Relaxed structures from a DFT study of the aqueous half-reaction [VOCl(OH)(H2O)2] + e⁻ ⇌ [VCl(OH)3(H2O)]⁻

They can include metastable forms and fragments. Learned potentials proposed many of the starting structures.

A dissolved species (1 Cl, 5 H, 4 O and 1 V atoms, charge -1, triplet), relaxed in B3LYP-D4 in a continuum of water:
11
pbc="F F F"
V -0.116 0.007 -0.25
Cl -1.325 -0.616 -2.282
O 0.345 1.705 -0.93
O 1.11 -1.418 -0.413
O -1.641 -0.179 0.846
O 0.942 0.56 1.577
H 0.011 1.857 -1.828
H 0.959 -1.969 -1.196
H -2.439 -0.44 0.36
H 0.405 0.448 2.378
H 1.749 0.045 1.738

A dissolved species (1 Cl, 7 H, 5 O and 1 V atoms, charge -1, triplet), relaxed in B3LYP-D4 in a continuum of water:
14
pbc="F F F"
V -0.173 -0.243 0.247
Cl -2.586 0.089 0.473
O -0.101 1.175 -1.754
O -0.387 -1.634 -1.061
O 0.225 1.599 0.805
O 1.956 -0.439 -0.084
O -0.012 -1.189 1.869
H 2.508 -0.102 0.64
H -1.315 -1.836 -1.253
H -0.554 2.051 1.161
H -0.86 -1.305 2.324
H 0.042 1.846 -1.05
H 2.256 -1.35 -0.234
H -0.998 1.339 -2.084

A dissolved species (1 Cl, 5 H, 4 O and 1 V atoms, charge -1, triplet), relaxed in B3LYP-D4 in a continuum of water:
11
pbc="F F F"
V -0.281 -0.315 -0.117
Cl -2.252 -1.6 -0.777
O 0.869 -1.81 -0.145
O 1.428 0.917 0.464
O -0.386 0.804 -1.636
O -1.054 0.222 1.521
H -1.929 -0.166 1.674
H -1.101 0.555 -2.242
H 1.604 1.639 -0.162
H 1.784 -1.594 0.093
H 1.317 1.348 1.327

A dissolved species (1 Cl, 5 H, 4 O and 1 V atoms, charge -1, triplet), relaxed in B3LYP-D4 in a continuum of water:
11
pbc="F F F"
V 0.065 0.107 -0.245
Cl 1.324 0.88 -2.191
O 0.629 -1.682 -0.459
O -1.041 -0.596 1.5
O -1.589 0.651 -0.972
O 0.978 1.259 0.938
H 1.64 1.815 0.498
H -0.908 -1.54 1.685
H 1.204 -1.815 -1.228
H -1.504 1.059 -1.847
H -0.797 -0.139 2.321

A dissolved species (1 Cl, 5 H, 4 O and 1 V atoms, charge -1, triplet), relaxed in B3LYP-D4 in a continuum of water:
11
pbc="F F F"
V 0.026 -0.384 0.456
Cl 0.438 -1.87 2.353
O 0.677 1.124 1.395
O 1.179 -1.34 -0.695
O -1.825 -0.76 0.412
O -0.344 1.065 -1.143
H 0.975 0.902 2.291
H 1.276 -0.954 -1.579
H -2.317 -0.244 -0.245
H 0.333 1.759 -1.204
H -0.417 0.7 -2.04

A dissolved species with 12 outer waters (1 Cl, 29 H, 16 O and 1 V atoms, charge -1, triplet), relaxed in B3LYP-D4 in a continuum of water:
47
pbc="F F F"
V -0.515 1.029 0.549
Cl -2.69 1.618 1.616
O -1.372 -0.064 -0.738
O -0.188 2.844 0.176
O 1.312 0.557 -0.426
O 0.184 0.302 2.16
H 1.54 -0.419 -0.43
H -2.342 -0.164 -0.649
H -0.872 3.458 0.482
H -0.417 0.277 2.932
H 2.108 1.025 -0.045
O 1.877 -2.055 -0.341
H 1.908 -2.098 0.645
H 0.985 -2.401 -0.582
O 3.349 2.017 0.515
H 2.99 2.794 0.029
H 3.016 2.097 1.441
O 1.956 3.847 -1.091
H 1.134 3.546 -0.616
H 1.964 3.281 -1.886
O -4.15 -0.676 -0.173
H -3.84 -1.585 0.051
H -3.954 -0.129 0.61
O -0.731 -2.65 -1.046
H -0.691 -2.755 -2.025
H -0.931 -1.681 -0.925
O 1.858 -1.777 2.393
H 1.384 -2.467 2.88
H 1.218 -1.013 2.335
O -0.861 0.162 -3.405
H -1.063 0.108 -2.434
H -0.023 0.671 -3.435
O -1.708 0.375 4.346
H -2.255 0.764 3.631
H -2.105 -0.494 4.512
O -0.58 -2.52 -3.831
H -0.622 -1.53 -3.763
H 0.314 -2.714 -4.149
O 1.548 1.603 -2.971
H 1.504 1.17 -2.084
H 2.339 1.235 -3.392
O 2.197 1.937 3.017
H 1.469 1.319 2.742
H 2.735 1.431 3.644
O -3.104 -3.227 0.236
H -3.615 -3.905 -0.231
H -2.26 -3.141 -0.274

A dissolved species with 12 outer waters (1 Cl, 29 H, 16 O and 1 V atoms, charge -1, triplet), relaxed in B3LYP-D4 in a continuum of water:
47
pbc="F F F"
V -0.289 1.255 0.25
Cl -2.533 1.209 1.35
O -1 0.744 -1.428
O -0.144 3.079 0.722
O 1.576 1.442 -0.724
O 0.433 -0.06 1.404
H 1.943 0.619 -1.132
H -1.952 0.511 -1.467
H -0.916 3.419 1.199
H -0.118 -0.471 2.104
H 2.32 1.799 -0.163
O 0.135 -1.089 -3.048
H 1.084 -1.038 -2.814
H -0.279 -0.384 -2.48
O -3.222 -2.647 -0.702
H -2.292 -2.847 -0.962
H -3.183 -2.463 0.262
O -0.787 -1.615 3.451
H -1.635 -1.835 3.003
H -0.258 -2.424 3.398
O -0.506 2.494 -3.463
H -0.677 1.858 -2.722
H -0.137 1.946 -4.17
O 1.97 4.523 1.466
H 2.087 5.236 0.821
H 1.162 4.022 1.158
O 2.789 0.365 2.625
H 1.923 0.18 2.165
H 3.311 -0.443 2.511
O 1.484 -2.294 0.262
H 1.094 -1.486 0.688
H 0.747 -2.68 -0.26
O 3.553 2.346 0.865
H 3.375 1.682 1.573
H 3.095 3.171 1.154
O -0.593 -3.141 -1.449
H -0.344 -2.446 -2.12
H -0.462 -3.992 -1.893
O -3.758 -0.028 -1.408
H -3.596 -0.985 -1.211
H -3.747 0.395 -0.53
O -3.126 -1.82 1.981
H -3.959 -1.931 2.467
H -3.058 -0.854 1.8
O 2.602 -0.88 -1.732
H 2.326 -1.481 -0.986
H 3.563 -0.959 -1.815
